Relaxed point defects in Li2O (Fm-3m)

Each is one defect in a periodic cell, named by the atoms that it adds and removes. Nearby atoms may have rearranged, and its site needn't be the most stable one. Unless it was free, the lattice is the bulk crystal's, which may come from another functional.

One Li vacancy (Li71O36), relaxed in r2SCAN:
107
Lattice="0 -4.5726 9.1451 9.1451 0 4.5726 -13.7177 13.7177 -13.7177" pbc="T T T"
Li -12.575 12.802 -12.571
Li -10.292 10.287 -10.28
Li -10.263 12.549 -10.263
O -9.152 9.154 -9.123
O -11.427 11.419 -9.113
Li -10.295 10.287 -7.989
Li -8.003 10.289 -8.003
Li -5.712 10.29 -7.998
Li -5.719 12.567 -8.025
Li -12.587 10.287 -7.911
O -6.857 9.143 -6.857
O -9.123 11.438 -6.868
O -11.432 9.138 -6.836
O -4.582 11.449 -6.844
Li -10.305 8.01 -5.699
Li -8.014 7.995 -5.72
Li -5.722 8.008 -5.722
Li -3.44 8.012 -5.711
Li -10.281 10.311 -5.719
Li -8.004 10.285 -5.712
Li -5.72 10.3 -5.709
Li -3.438 10.296 -5.678
O -6.861 6.846 -4.586
O -2.301 6.87 -4.554
O -9.163 9.13 -4.582
O -4.586 9.147 -4.559
Li -5.719 5.708 -3.437
Li -3.43 5.716 -3.43
Li -10.281 7.988 -3.401
Li -8.01 7.964 -3.438
Li -5.726 7.997 -3.44
Li -3.437 8.006 -3.422
Li -1.145 8.001 -3.409
Li -5.751 10.287 -3.426
O -2.288 4.574 -2.288
O -9.132 6.827 -2.282
O -4.584 6.84 -2.301
O 0.002 6.855 -2.298
O -6.888 9.131 -2.304
Li 1.144 5.712 -1.179
Li -5.741 7.972 -1.168
Li -3.428 3.433 -1.14
Li -1.133 3.42 -1.133
Li -8.001 5.703 -1.15
Li -5.714 5.695 -1.145
Li -3.428 5.716 -1.135
Li -1.14 5.714 -1.146
Li -8.001 7.994 -1.147
Li -3.458 7.992 -1.146
O -4.649 9.07 -0.074
O -2.272 2.299 -0.006
O -4.569 4.584 0.002
O -0.006 4.558 -0.013
O -6.868 6.837 -0.006
O -2.281 6.87 -0.004
Li -0.919 1.145 1.143
Li 3.202 1.139 1.143
Li -3.338 1.156 1.144
Li 1.143 3.206 1.141
Li -5.709 3.434 1.132
Li 3.439 3.432 1.114
Li -3.426 3.465 1.144
Li 1.144 5.624 1.13
Li -1.144 5.713 1.141
Li -1.151 3.44 1.171
Li -3.427 5.806 1.163
O -2.263 0.001 2.294
O -4.559 2.299 2.285
O 4.561 2.29 2.291
O 2.294 4.549 2.286
O -2.304 4.601 2.301
O 2.364 -0.077 2.364
O -0.074 2.362 2.361
Li 1.147 1.143 3.202
Li 1.172 -1.151 3.443
Li -1.127 -1.126 3.422
Li 3.443 1.114 3.437
Li 5.718 1.145 3.429
Li -5.711 1.154 3.419
Li -3.422 1.151 3.426
Li -1.146 1.172 3.439
Li 1.12 3.433 3.437
Li 3.422 3.413 3.413
Li -1.168 3.455 3.46
O -4.554 0.015 4.561
O -0.004 -0.005 4.561
O 4.605 -0.004 4.585
O 2.302 2.295 4.555
Li 1.163 1.141 5.625
Li -1.146 -1.146 5.717
Li 1.141 -1.142 5.718
Li 3.437 -1.14 5.717
Li 5.729 -1.136 5.717
Li -1.135 1.141 5.715
Li 3.467 1.152 5.708
Li 1.147 3.425 5.714
O 2.301 0.018 6.83
O -0.013 -2.28 6.873
Li 1.171 -1.135 7.992
Li 3.46 -1.118 7.977
Li 5.736 -1.142 8.003
Li 1.141 -3.43 8.226
O 6.847 -2.289 9.149
O 2.361 -2.213 9.069
Li 5.625 -3.449 10.29
Li 5.715 -1.151 10.29
Li 7.992 -3.457 12.567
